Relaxed structures from a DFT study of the reaction O-Ti(NMe2)3* + H2O → O-Ti(NMe2)2(OH)* + HNMe2 (co-reactant's ligand exchange; following O-H* + Ti(NMe2)4 → O-Ti(NMe2)3* + HNMe2; the grafted Ti is bonded to one O of the surface) on hydroxylated anatase TiO2(001), with 4.7 terminal OH per nm²

They can include metastable forms and reference structures, such as a clean host or a free molecule. Learned potentials proposed many of the starting structures, and made any amorphous part.

A slab (C6H31N3O79Ti37), relaxed in r2SCAN+rVV10 with the first 63 atoms held:
156
Lattice="11.3252 0 0 0 11.3252 0 0 0 30" pbc="T T F"
H 8.209 0.358 6
H 1.219 0.565 6.51
H 5.074 3.08 6.616
O 7.602 0.597 6.709
H 11.316 2.146 6.725
O 0.296 0.587 6.818
O 3.492 0.589 6.821
H 3.692 1.567 6.768
H 7.426 2.144 6.76
O 11.254 3.138 6.788
O 4.137 3.077 6.883
O 7.269 3.125 6.881
O 0.017 5.879 7.621
O 3.733 5.895 7.627
O 7.56 5.909 7.598
O 11.28 9.149 7.622
O 3.805 9.166 7.598
O 7.571 9.197 7.658
Ti 11.31 4.165 8.206
Ti 3.755 10.856 8.22
Ti 7.536 10.867 8.233
Ti 3.772 4.221 8.28
Ti 7.527 4.213 8.252
Ti 11.322 10.812 8.269
Ti -0.001 7.499 8.414
Ti 3.772 7.538 8.405
Ti 7.549 7.511 8.417
O 9.453 11.131 8.65
O 5.666 11.151 8.643
O 1.91 3.917 8.657
O 9.411 4.004 8.693
O 5.644 4.198 8.778
O 5.663 7.532 8.775
O 9.434 7.519 8.785
O 1.884 7.566 8.78
O 1.871 10.9 8.752
O 3.765 3.738 10.233
O 7.541 3.722 10.218
O 11.323 3.737 10.187
O 7.551 11.246 10.197
O 11.315 11.25 10.237
O 3.781 11.277 10.204
O 3.774 7.502 10.328
O 7.546 7.479 10.333
O 11.324 7.494 10.337
Ti 1.874 3.714 10.639
Ti 9.431 3.734 10.633
Ti 5.655 11.305 10.639
Ti 9.438 11.298 10.65
Ti 5.659 3.75 10.664
Ti 1.887 7.501 10.727
Ti 5.658 7.518 10.728
Ti 9.437 7.51 10.728
Ti 1.89 11.271 10.658
O 1.876 1.839 11.058
O 5.665 1.846 11.06
O 9.434 1.844 11.06
O 1.883 5.615 11.093
O 5.657 5.632 11.125
O 9.435 5.617 11.103
O 1.894 9.389 11.119
O 5.66 9.404 11.093
O 9.427 9.398 11.096
O 5.633 11.302 12.628
O 9.442 11.283 12.613
O 1.877 3.719 12.67
O 5.665 3.723 12.692
O 9.431 3.717 12.685
O 1.885 7.506 12.681
O 5.653 7.524 12.692
O 9.432 7.51 12.689
O 1.903 11.291 12.653
Ti 1.891 9.409 13.041
Ti 5.638 9.422 13.028
Ti 9.437 9.405 13.025
Ti 9.448 1.842 13.067
Ti 1.892 1.862 13.092
Ti 5.653 1.857 13.102
Ti 1.892 5.608 13.123
Ti 5.635 5.609 13.13
Ti 9.439 5.591 13.12
O 3.767 9.387 13.442
O 7.542 9.421 13.412
O 11.322 9.391 13.429
O 0.009 1.804 13.501
O 7.547 1.795 13.51
O 3.77 5.574 13.546
O 3.769 1.826 13.565
O 7.546 5.605 13.555
O 11.312 5.588 13.563
O 9.45 1.505 14.979
O 1.871 6.003 15.029
O 1.881 9.46 14.995
O 5.658 9.508 14.975
O 9.426 9.47 14.978
O 1.858 1.726 15.092
O 5.685 1.685 15.079
O 5.673 5.928 15.072
O 9.42 5.897 15.074
Ti 7.539 9.448 15.316
Ti 11.321 9.426 15.347
Ti 3.768 9.471 15.377
Ti 0.006 1.411 15.475
Ti 7.57 1.4 15.458
Ti 3.773 1.497 15.546
Ti 0.002 6.108 15.532
Ti 7.538 6.108 15.498
Ti 3.753 6.144 15.558
O 7.513 7.802 16.094
O 0.011 11.079 16.14
O 11.286 7.817 16.161
O 3.804 7.887 16.208
O 3.769 11.138 16.168
O 7.535 11.078 16.152
H 7.883 3.476 16.824
O 7.846 2.492 16.9
O 10.988 2.535 16.905
O 3.782 2.631 16.932
H 3.625 3.648 16.866
O 3.732 5.111 16.903
H 11.317 4.1 17.015
O 0.039 5.093 16.974
O 7.576 5.11 17.042
H 10.047 2.509 17.153
H 9.182 7.203 17.798
H 6.534 2.72 18.05
H 5.044 3.125 17.96
H 4.607 5.508 18.328
H 5.502 7.71 18.267
O 5.867 3.299 18.484
Ti 7.101 5.085 18.814
C 8.988 7.497 18.826
H 8.653 8.544 18.827
C 4.979 7.324 19.14
H 3.926 7.608 19.069
N 5.104 5.852 19.18
H 9.931 4.892 19.342
N 8.013 6.626 19.443
H 9.939 7.453 19.376
H 10.122 3.149 19.524
N 8.158 3.847 19.829
H 8.15 1.732 19.895
C 9.598 4.03 19.919
H 5.415 7.753 20.041
H 4.452 4.204 20.321
C 4.383 5.291 20.336
H 3.328 5.579 20.301
H 6.691 2.506 20.534
C 7.772 2.599 20.458
C 7.896 6.868 20.864
H 9.919 4.153 20.963
H 7.567 7.896 21.072
H 4.817 5.67 21.262
H 7.175 6.186 21.327
H 8.86 6.72 21.37
H 8.198 2.542 21.469

A slab (C6H31N3O79Ti37), relaxed in r2SCAN+rVV10 with the first 63 atoms held:
156
Lattice="11.3252 0 0 0 11.3252 0 0 0 30" pbc="T T F"
H 8.209 0.358 6
H 1.219 0.565 6.51
H 5.074 3.08 6.616
O 7.602 0.597 6.709
H 11.316 2.146 6.725
O 0.296 0.587 6.818
O 3.492 0.589 6.821
H 3.692 1.567 6.768
H 7.426 2.144 6.76
O 11.254 3.138 6.788
O 4.137 3.077 6.883
O 7.269 3.125 6.881
O 0.017 5.879 7.621
O 3.733 5.895 7.627
O 7.56 5.909 7.598
O 11.28 9.149 7.622
O 3.805 9.166 7.598
O 7.571 9.197 7.658
Ti 11.31 4.165 8.206
Ti 3.755 10.856 8.22
Ti 7.536 10.867 8.233
Ti 3.772 4.221 8.28
Ti 7.527 4.213 8.252
Ti 11.322 10.812 8.269
Ti -0.001 7.499 8.414
Ti 3.772 7.538 8.405
Ti 7.549 7.511 8.417
O 9.453 11.131 8.65
O 5.666 11.151 8.643
O 1.91 3.917 8.657
O 9.411 4.004 8.693
O 5.644 4.198 8.778
O 5.663 7.532 8.775
O 9.434 7.519 8.785
O 1.884 7.566 8.78
O 1.871 10.9 8.752
O 3.765 3.738 10.233
O 7.541 3.722 10.218
O 11.323 3.737 10.187
O 7.551 11.246 10.197
O 11.315 11.25 10.237
O 3.781 11.277 10.204
O 3.774 7.502 10.328
O 7.546 7.479 10.333
O 11.324 7.494 10.337
Ti 1.874 3.714 10.639
Ti 9.431 3.734 10.633
Ti 5.655 11.305 10.639
Ti 9.438 11.298 10.65
Ti 5.659 3.75 10.664
Ti 1.887 7.501 10.727
Ti 5.658 7.518 10.728
Ti 9.437 7.51 10.728
Ti 1.89 11.271 10.658
O 1.876 1.839 11.058
O 5.665 1.846 11.06
O 9.434 1.844 11.06
O 1.883 5.615 11.093
O 5.657 5.632 11.125
O 9.435 5.617 11.103
O 1.894 9.389 11.119
O 5.66 9.404 11.093
O 9.427 9.398 11.096
O 1.881 11.288 12.648
O 5.629 11.29 12.613
O 9.455 11.294 12.63
O 1.885 3.728 12.675
O 5.672 3.729 12.69
O 9.408 3.726 12.682
O 1.875 7.511 12.666
O 5.664 7.516 12.703
O 9.437 7.506 12.696
Ti 1.877 9.411 13.041
Ti 5.646 9.415 13.024
Ti 9.452 9.413 13.026
Ti 5.635 1.839 13.081
Ti 1.883 1.855 13.097
Ti 9.435 1.857 13.096
Ti 1.867 5.612 13.1
Ti 5.668 5.591 13.125
Ti 9.445 5.592 13.137
O 0 9.4 13.44
O 3.765 9.408 13.434
O 7.547 9.445 13.4
O 3.762 1.848 13.519
O 7.54 1.794 13.505
O 11.314 1.839 13.534
O 3.787 5.623 13.546
O 11.319 5.574 13.549
O 7.539 5.629 13.589
O 5.651 1.525 14.996
O 1.882 1.615 15.039
O 1.904 6.098 14.981
O 1.883 9.406 15.003
O 9.43 9.441 14.972
O 5.664 9.459 14.97
O 9.415 1.641 15.054
O 9.432 5.829 15.113
O 5.647 5.741 15.156
Ti 7.548 9.43 15.3
Ti 7.523 1.383 15.45
Ti 3.769 9.425 15.355
Ti 11.321 9.434 15.376
Ti 3.768 1.408 15.514
Ti 11.323 1.45 15.505
Ti 3.769 6.105 15.489
Ti 0.029 6.118 15.554
Ti 7.558 6.054 15.565
O 3.846 7.778 16.142
O 7.542 7.763 16.064
O 7.568 11.049 16.135
O 11.266 7.842 16.218
O 3.761 11.041 16.168
O 11.304 11.092 16.151
H 0.237 3.596 16.82
O 3.841 2.481 16.906
O 7.367 2.468 16.894
O 0.023 2.596 16.888
H 7.125 3.413 16.878
O 3.342 5.002 16.914
O 0.301 5.074 16.888
H 3.697 3.468 16.96
H 2.377 4.996 17.078
O 7.588 5.174 17.167
H 10.14 2.992 17.936
H 8.625 2.656 17.973
H 7.701 7.777 18.285
H 10.042 7.472 18.386
O 9.318 3.158 18.47
H 10.739 5.217 18.47
Ti 8.138 4.935 18.91
H 5.249 2.927 18.955
H 5.399 4.688 18.974
H 6.216 8.024 19.197
N 10.19 5.569 19.273
C 10.425 7.023 19.3
C 7.275 7.743 19.286
H 0.172 7.232 19.355
C 5.625 3.779 19.534
N 7.054 3.652 19.772
H 7.12 1.549 19.874
N 7.4 6.422 19.87
H 7.767 8.512 19.9
H 9.919 7.456 20.161
H 10.614 3.856 20.424
C 7.387 2.434 20.471
H 5.076 3.821 20.485
C 10.683 4.938 20.509
H 8.452 2.385 20.688
H 0.399 5.216 20.696
C 6.865 6.404 21.214
H 5.823 6.755 21.224
H 6.833 2.373 21.417
H 10.078 5.278 21.352
H 6.898 5.397 21.628
H 7.431 7.074 21.879

A slab (C6H31N3O79Ti37), relaxed in r2SCAN+rVV10 with the first 63 atoms held:
156
Lattice="11.3252 0 0 0 11.3252 0 0 0 30" pbc="T T F"
H 8.209 0.358 6
H 1.219 0.565 6.51
H 5.074 3.08 6.616
O 7.602 0.597 6.709
H 11.316 2.146 6.725
O 0.296 0.587 6.818
O 3.492 0.589 6.821
H 3.692 1.567 6.768
H 7.426 2.144 6.76
O 11.254 3.138 6.788
O 4.137 3.077 6.883
O 7.269 3.125 6.881
O 0.017 5.879 7.621
O 3.733 5.895 7.627
O 7.56 5.909 7.598
O 11.28 9.149 7.622
O 3.805 9.166 7.598
O 7.571 9.197 7.658
Ti 11.31 4.165 8.206
Ti 3.755 10.856 8.22
Ti 7.536 10.867 8.233
Ti 3.772 4.221 8.28
Ti 7.527 4.213 8.252
Ti 11.322 10.812 8.269
Ti -0.001 7.499 8.414
Ti 3.772 7.538 8.405
Ti 7.549 7.511 8.417
O 9.453 11.131 8.65
O 5.666 11.151 8.643
O 1.91 3.917 8.657
O 9.411 4.004 8.693
O 5.644 4.198 8.778
O 5.663 7.532 8.775
O 9.434 7.519 8.785
O 1.884 7.566 8.78
O 1.871 10.9 8.752
O 3.765 3.738 10.233
O 7.541 3.722 10.218
O 11.323 3.737 10.187
O 7.551 11.246 10.197
O 11.315 11.25 10.237
O 3.781 11.277 10.204
O 3.774 7.502 10.328
O 7.546 7.479 10.333
O 11.324 7.494 10.337
Ti 1.874 3.714 10.639
Ti 9.431 3.734 10.633
Ti 5.655 11.305 10.639
Ti 9.438 11.298 10.65
Ti 5.659 3.75 10.664
Ti 1.887 7.501 10.727
Ti 5.658 7.518 10.728
Ti 9.437 7.51 10.728
Ti 1.89 11.271 10.658
O 1.876 1.839 11.058
O 5.665 1.846 11.06
O 9.434 1.844 11.06
O 1.883 5.615 11.093
O 5.657 5.632 11.125
O 9.435 5.617 11.103
O 1.894 9.389 11.119
O 5.66 9.404 11.093
O 9.427 9.398 11.096
O 1.883 11.287 12.649
O 5.646 11.295 12.621
O 9.446 11.289 12.624
O 1.883 3.727 12.675
O 5.662 3.728 12.691
O 9.424 3.724 12.681
O 1.883 7.512 12.667
O 5.668 7.52 12.699
O 9.419 7.506 12.695
Ti 1.881 9.412 13.039
Ti 5.655 9.417 13.03
Ti 9.434 9.409 13.029
Ti 5.651 1.843 13.1
Ti 9.444 1.847 13.095
Ti 1.887 1.855 13.097
Ti 1.88 5.612 13.093
Ti 5.67 5.594 13.123
Ti 9.42 5.585 13.127
O 3.769 9.416 13.434
O 7.545 9.446 13.422
O 11.32 9.391 13.435
O -0.001 1.839 13.519
O 3.767 1.84 13.535
O 7.549 1.828 13.529
O 3.778 5.622 13.533
O 11.314 5.602 13.547
O 7.538 5.611 13.575
O 9.444 1.548 15.028
O 1.872 1.603 15.048
O 5.664 1.554 15.029
O 1.893 6.065 14.982
O 1.879 9.389 14.998
O 5.663 9.446 14.98
O 9.43 9.429 14.977
O 5.633 5.796 15.123
O 9.438 5.8 15.103
Ti 7.545 9.434 15.339
Ti 3.768 9.419 15.353
Ti 11.317 9.383 15.357
Ti 0.007 1.377 15.496
Ti 3.773 1.4 15.523
Ti 7.544 1.413 15.485
Ti 0.009 6.07 15.505
Ti 3.766 6.103 15.482
Ti 7.55 6.06 15.575
O 3.814 7.772 16.143
O 7.556 7.777 16.104
O 11.274 7.763 16.167
O 3.759 11.031 16.17
O 11.306 11.034 16.154
O 7.568 11.06 16.171
O 3.795 2.456 16.922
O 7.582 2.531 16.886
O 11.268 2.468 16.947
H 0.161 3.982 16.942
O 0.317 4.977 16.872
O 3.372 4.987 16.904
H 3.676 3.447 16.958
H 7.531 3.527 16.959
H 2.417 4.988 17.111
O 7.515 5.126 17.086
H 10.63 2.194 17.673
H 5.39 8.665 17.988
H 8.67 1.984 18.133
H 5.225 3.987 18.453
H 7.079 8.437 18.464
H 9.422 0.761 18.701
O 9.444 1.723 18.682
C 6.046 8.311 18.794
H 5.889 2.432 18.94
Ti 7.188 5.682 18.932
H 3.686 7.091 18.887
H 9.625 4.627 18.995
H 10.683 6.037 18.983
N 5.77 6.926 19.128
C 5.624 3.43 19.308
C 9.892 5.534 19.551
C 4.423 6.751 19.626
N 8.734 6.393 19.731
H 5.886 8.96 19.667
H 4.225 5.703 19.847
N 6.766 4.118 19.876
H 9.771 8.221 19.868
H 4.809 3.328 20.038
C 9.044 7.615 20.428
H 10.304 5.216 20.518
H 4.269 7.333 20.546
H 8.143 8.208 20.585
H 7.707 2.429 20.707
C 7.362 3.43 20.995
H 8.216 3.992 21.373
H 9.486 7.402 21.411
H 6.637 3.314 21.812

A slab (C6H31N3O79Ti37), relaxed in r2SCAN+rVV10 with the first 63 atoms held:
156
Lattice="11.3252 0 0 0 11.3252 0 0 0 30" pbc="T T F"
H 8.209 0.358 6
H 1.219 0.565 6.51
H 5.074 3.08 6.616
O 7.602 0.597 6.709
H 11.316 2.146 6.725
O 0.296 0.587 6.818
O 3.492 0.589 6.821
H 3.692 1.567 6.768
H 7.426 2.144 6.76
O 11.254 3.138 6.788
O 4.137 3.077 6.883
O 7.269 3.125 6.881
O 0.017 5.879 7.621
O 3.733 5.895 7.627
O 7.56 5.909 7.598
O 11.28 9.149 7.622
O 3.805 9.166 7.598
O 7.571 9.197 7.658
Ti 11.31 4.165 8.206
Ti 3.755 10.856 8.22
Ti 7.536 10.867 8.233
Ti 3.772 4.221 8.28
Ti 7.527 4.213 8.252
Ti 11.322 10.812 8.269
Ti -0.001 7.499 8.414
Ti 3.772 7.538 8.405
Ti 7.549 7.511 8.417
O 9.453 11.131 8.65
O 5.666 11.151 8.643
O 1.91 3.917 8.657
O 9.411 4.004 8.693
O 5.644 4.198 8.778
O 5.663 7.532 8.775
O 9.434 7.519 8.785
O 1.884 7.566 8.78
O 1.871 10.9 8.752
O 3.765 3.738 10.233
O 7.541 3.722 10.218
O 11.323 3.737 10.187
O 7.551 11.246 10.197
O 11.315 11.25 10.237
O 3.781 11.277 10.204
O 3.774 7.502 10.328
O 7.546 7.479 10.333
O 11.324 7.494 10.337
Ti 1.874 3.714 10.639
Ti 9.431 3.734 10.633
Ti 5.655 11.305 10.639
Ti 9.438 11.298 10.65
Ti 5.659 3.75 10.664
Ti 1.887 7.501 10.727
Ti 5.658 7.518 10.728
Ti 9.437 7.51 10.728
Ti 1.89 11.271 10.658
O 1.876 1.839 11.058
O 5.665 1.846 11.06
O 9.434 1.844 11.06
O 1.883 5.615 11.093
O 5.657 5.632 11.125
O 9.435 5.617 11.103
O 1.894 9.389 11.119
O 5.66 9.404 11.093
O 9.427 9.398 11.096
O 1.883 11.287 12.649
O 5.645 11.295 12.62
O 9.447 11.289 12.624
O 1.884 3.727 12.675
O 5.662 3.728 12.691
O 9.424 3.724 12.681
O 1.883 7.512 12.666
O 5.67 7.52 12.7
O 9.42 7.506 12.695
Ti 1.882 9.412 13.039
Ti 5.656 9.417 13.029
Ti 9.435 9.408 13.029
Ti 5.65 1.842 13.099
Ti 9.442 1.846 13.094
Ti 1.886 1.855 13.096
Ti 1.881 5.612 13.093
Ti 5.67 5.594 13.123
Ti 9.421 5.584 13.127
O 3.769 9.415 13.435
O 7.546 9.448 13.422
O 11.321 9.391 13.435
O 0 1.84 13.518
O 3.768 1.841 13.536
O 7.549 1.828 13.527
O 3.779 5.623 13.533
O 11.315 5.602 13.546
O 7.539 5.61 13.576
O 9.444 1.548 15.027
O 1.872 1.603 15.048
O 5.665 1.552 15.028
O 1.894 6.068 14.98
O 1.88 9.389 14.999
O 5.663 9.447 14.98
O 9.431 9.429 14.977
O 5.633 5.793 15.124
O 9.44 5.8 15.103
Ti 7.546 9.434 15.338
Ti 3.769 9.419 15.355
Ti 11.318 9.384 15.358
Ti 0.007 1.377 15.496
Ti 3.773 1.4 15.522
Ti 7.545 1.411 15.484
Ti 0.009 6.071 15.504
Ti 3.767 6.104 15.482
Ti 7.551 6.057 15.576
O 3.818 7.773 16.145
O 7.556 7.775 16.099
O 11.274 7.764 16.168
O 3.76 11.031 16.17
O 11.305 11.035 16.155
O 7.571 11.06 16.172
O 3.796 2.458 16.92
O 7.582 2.528 16.887
O 11.266 2.468 16.947
H 0.159 3.983 16.943
O 0.321 4.977 16.87
O 3.369 4.989 16.904
H 3.675 3.448 16.956
H 7.534 3.523 16.961
H 2.412 4.988 17.106
O 7.522 5.125 17.088
H 10.629 2.184 17.67
H 5.445 8.673 17.99
H 8.668 1.956 18.128
H 5.217 4.004 18.448
H 7.132 8.427 18.466
H 9.424 0.715 18.648
O 9.441 1.677 18.669
C 6.098 8.315 18.798
H 5.864 2.438 18.925
Ti 7.208 5.674 18.937
H 3.725 7.103 18.882
H 9.615 4.561 19.021
H 10.71 5.943 18.999
N 5.808 6.935 19.137
C 5.61 3.437 19.299
C 9.904 5.466 19.568
C 4.457 6.773 19.631
N 8.768 6.356 19.735
H 5.947 8.971 19.667
N 6.761 4.109 19.869
H 4.255 5.73 19.868
H 9.852 8.157 19.876
H 4.795 3.339 20.029
C 9.104 7.572 20.431
H 10.303 5.146 20.54
H 4.301 7.371 20.54
H 8.218 8.189 20.577
H 7.691 2.406 20.685
C 7.352 3.407 20.982
H 8.21 3.96 21.365
H 9.531 7.352 21.419
H 6.626 3.289 21.797

A slab (C6H29N3O78Ti37), relaxed in r2SCAN+rVV10 with the first 63 atoms held:
153
Lattice="11.3252 0 0 0 11.3252 0 0 0 30" pbc="T T F"
H 8.209 0.358 6
H 1.219 0.565 6.51
H 5.074 3.08 6.616
O 7.602 0.597 6.709
H 11.316 2.146 6.725
O 0.296 0.587 6.818
O 3.492 0.589 6.821
H 3.692 1.567 6.768
H 7.426 2.144 6.76
O 11.254 3.138 6.788
O 4.137 3.077 6.883
O 7.269 3.125 6.881
O 0.017 5.879 7.621
O 3.733 5.895 7.627
O 7.56 5.909 7.598
O 11.28 9.149 7.622
O 3.805 9.166 7.598
O 7.571 9.197 7.658
Ti 11.31 4.165 8.206
Ti 3.755 10.856 8.22
Ti 7.536 10.867 8.233
Ti 3.772 4.221 8.28
Ti 7.527 4.213 8.252
Ti 11.322 10.812 8.269
Ti -0.001 7.499 8.414
Ti 3.772 7.538 8.405
Ti 7.549 7.511 8.417
O 9.453 11.131 8.65
O 5.666 11.151 8.643
O 1.91 3.917 8.657
O 9.411 4.004 8.693
O 5.644 4.198 8.778
O 5.663 7.532 8.775
O 9.434 7.519 8.785
O 1.884 7.566 8.78
O 1.871 10.9 8.752
O 3.765 3.738 10.233
O 7.541 3.722 10.218
O 11.323 3.737 10.187
O 7.551 11.246 10.197
O 11.315 11.25 10.237
O 3.781 11.277 10.204
O 3.774 7.502 10.328
O 7.546 7.479 10.333
O 11.324 7.494 10.337
Ti 1.874 3.714 10.639
Ti 9.431 3.734 10.633
Ti 5.655 11.305 10.639
Ti 9.438 11.298 10.65
Ti 5.659 3.75 10.664
Ti 1.887 7.501 10.727
Ti 5.658 7.518 10.728
Ti 9.437 7.51 10.728
Ti 1.89 11.271 10.658
O 1.876 1.839 11.058
O 5.665 1.846 11.06
O 9.434 1.844 11.06
O 1.883 5.615 11.093
O 5.657 5.632 11.125
O 9.435 5.617 11.103
O 1.894 9.389 11.119
O 5.66 9.404 11.093
O 9.427 9.398 11.096
O 5.65 11.301 12.629
O 9.436 11.282 12.606
O 1.887 3.727 12.673
O 5.652 3.728 12.69
O 9.43 3.721 12.683
O 1.882 7.513 12.664
O 5.672 7.519 12.698
O 9.423 7.505 12.698
O 1.886 11.292 12.657
Ti 1.883 9.415 13.038
Ti 5.66 9.418 13.03
Ti 9.433 9.403 13.03
Ti 5.649 1.848 13.11
Ti 9.426 1.833 13.074
Ti 1.884 1.863 13.101
Ti 1.886 5.618 13.093
Ti 5.675 5.596 13.126
Ti 9.425 5.579 13.129
O 3.77 9.414 13.428
O 7.547 9.446 13.424
O 11.32 9.398 13.433
O 7.544 1.843 13.524
O 11.323 1.826 13.507
O 3.78 5.621 13.536
O 11.319 5.602 13.546
O 3.762 1.827 13.554
O 7.543 5.608 13.576
O 9.44 1.409 14.965
O 1.896 6.091 14.974
O 1.884 9.373 14.991
O 5.66 9.44 14.977
O 9.433 9.455 14.981
O 5.672 1.629 15.06
O 1.848 1.693 15.084
O 5.637 5.807 15.123
O 9.447 5.792 15.109
Ti 3.77 9.423 15.346
Ti 7.546 9.444 15.344
Ti 11.319 9.394 15.357
Ti 3.771 1.428 15.538
Ti 7.559 1.418 15.492
Ti 11.312 1.382 15.464
Ti 0.016 6.08 15.502
Ti 3.769 6.111 15.483
Ti 7.554 6.068 15.579
O 3.819 7.781 16.145
O 7.562 7.784 16.107
O 0.04 11.044 16.137
O 3.751 11.051 16.143
O 11.271 7.767 16.164
O 7.523 11.062 16.173
O 10.919 2.545 16.849
O 7.839 2.564 16.833
H 0.098 4.019 16.925
O 0.365 4.985 16.872
O 3.359 4.99 16.892
O 3.783 2.456 16.962
H 9.962 2.579 17.04
H 3.672 3.448 16.987
H 7.671 3.539 16.955
H 2.398 4.983 17.082
O 7.524 5.142 17.089
H 5.321 8.568 18.032
H 5.245 3.99 18.456
H 7.022 8.371 18.478
H 5.985 2.417 18.747
C 5.996 8.234 18.83
H 9.695 4.694 18.932
Ti 7.197 5.652 18.948
H 10.686 6.151 18.946
H 3.658 6.944 18.949
C 5.702 3.36 19.227
N 5.748 6.847 19.181
C 9.93 5.595 19.511
N 8.737 6.391 19.736
C 4.41 6.646 19.691
H 5.846 8.89 19.699
N 6.847 4.028 19.815
H 4.246 5.599 19.942
H 9.7 8.258 19.912
H 4.925 3.152 19.975
H 7.921 2.296 20.335
H 10.377 5.269 20.461
C 9.005 7.608 20.463
H 4.245 7.247 20.597
H 8.083 8.159 20.642
C 7.553 3.23 20.784
H 8.401 3.783 21.186
H 9.464 7.387 21.436
H 6.896 2.956 21.621

A slab (C6H29N3O78Ti37), relaxed in r2SCAN+rVV10 with the first 63 atoms held:
153
Lattice="11.3252 0 0 0 11.3252 0 0 0 30" pbc="T T F"
H 8.209 0.358 6
H 1.219 0.565 6.51
H 5.074 3.08 6.616
O 7.602 0.597 6.709
H 11.316 2.146 6.725
O 0.296 0.587 6.818
O 3.492 0.589 6.821
H 3.692 1.567 6.768
H 7.426 2.144 6.76
O 11.254 3.138 6.788
O 4.137 3.077 6.883
O 7.269 3.125 6.881
O 0.017 5.879 7.621
O 3.733 5.895 7.627
O 7.56 5.909 7.598
O 11.28 9.149 7.622
O 3.805 9.166 7.598
O 7.571 9.197 7.658
Ti 11.31 4.165 8.206
Ti 3.755 10.856 8.22
Ti 7.536 10.867 8.233
Ti 3.772 4.221 8.28
Ti 7.527 4.213 8.252
Ti 11.322 10.812 8.269
Ti -0.001 7.499 8.414
Ti 3.772 7.538 8.405
Ti 7.549 7.511 8.417
O 9.453 11.131 8.65
O 5.666 11.151 8.643
O 1.91 3.917 8.657
O 9.411 4.004 8.693
O 5.644 4.198 8.778
O 5.663 7.532 8.775
O 9.434 7.519 8.785
O 1.884 7.566 8.78
O 1.871 10.9 8.752
O 3.765 3.738 10.233
O 7.541 3.722 10.218
O 11.323 3.737 10.187
O 7.551 11.246 10.197
O 11.315 11.25 10.237
O 3.781 11.277 10.204
O 3.774 7.502 10.328
O 7.546 7.479 10.333
O 11.324 7.494 10.337
Ti 1.874 3.714 10.639
Ti 9.431 3.734 10.633
Ti 5.655 11.305 10.639
Ti 9.438 11.298 10.65
Ti 5.659 3.75 10.664
Ti 1.887 7.501 10.727
Ti 5.658 7.518 10.728
Ti 9.437 7.51 10.728
Ti 1.89 11.271 10.658
O 1.876 1.839 11.058
O 5.665 1.846 11.06
O 9.434 1.844 11.06
O 1.883 5.615 11.093
O 5.657 5.632 11.125
O 9.435 5.617 11.103
O 1.894 9.389 11.119
O 5.66 9.404 11.093
O 9.427 9.398 11.096
O 5.649 11.301 12.628
O 9.437 11.283 12.607
O 1.887 3.727 12.674
O 5.653 3.728 12.69
O 9.43 3.721 12.682
O 1.884 7.513 12.663
O 5.672 7.52 12.699
O 9.422 7.505 12.698
O 1.886 11.292 12.657
Ti 1.883 9.415 13.039
Ti 5.66 9.419 13.031
Ti 9.433 9.404 13.03
Ti 5.652 1.848 13.111
Ti 9.428 1.834 13.076
Ti 1.887 1.863 13.101
Ti 1.885 5.618 13.092
Ti 5.674 5.598 13.124
Ti 9.424 5.579 13.129
O 3.771 9.414 13.429
O 7.547 9.447 13.424
O 11.321 9.397 13.433
O 7.543 1.843 13.526
O 11.323 1.825 13.509
O 3.781 5.623 13.534
O 11.32 5.603 13.545
O 3.762 1.828 13.555
O 7.544 5.609 13.574
O 9.44 1.417 14.968
O 1.897 6.087 14.975
O 1.884 9.369 14.992
O 5.661 9.438 14.978
O 9.433 9.451 14.98
O 5.672 1.613 15.058
O 1.849 1.687 15.085
O 5.638 5.8 15.122
O 9.448 5.782 15.109
Ti 3.77 9.419 15.348
Ti 7.547 9.44 15.344
Ti 11.319 9.39 15.356
Ti 3.771 1.422 15.539
Ti 7.559 1.413 15.495
Ti 11.314 1.379 15.464
Ti 0.017 6.076 15.502
Ti 3.77 6.107 15.482
Ti 7.555 6.062 15.577
O 3.821 7.776 16.146
O 7.564 7.778 16.102
O 0.038 11.041 16.136
O 3.749 11.046 16.147
O 11.27 7.763 16.163
O 7.528 11.057 16.175
O 7.826 2.558 16.837
O 10.924 2.541 16.853
H 0.1 4.015 16.927
O 0.367 4.981 16.872
O 3.359 4.986 16.891
O 3.786 2.452 16.961
H 9.968 2.574 17.044
H 3.674 3.443 16.985
H 7.664 3.533 16.959
H 2.398 4.979 17.079
O 7.526 5.138 17.09
H 5.375 8.622 18.006
H 5.243 4.019 18.435
H 7.067 8.404 18.474
H 5.961 2.444 18.767
C 6.036 8.276 18.811
Ti 7.2 5.671 18.941
H 3.682 7.02 18.905
H 9.661 4.644 18.964
H 10.698 6.068 18.955
C 5.677 3.397 19.226
N 5.768 6.892 19.153
C 9.922 5.548 19.526
N 8.753 6.386 19.726
C 4.423 6.705 19.651
H 5.881 8.931 19.68
N 6.815 4.065 19.826
H 4.242 5.658 19.89
H 9.767 8.227 19.871
H 4.882 3.209 19.96
H 7.864 2.338 20.409
C 9.053 7.608 20.432
H 10.351 5.228 20.485
H 4.259 7.3 20.56
H 8.147 8.188 20.599
C 7.488 3.281 20.83
H 8.327 3.837 21.247
H 9.505 7.392 21.41
H 6.804 3.025 21.651
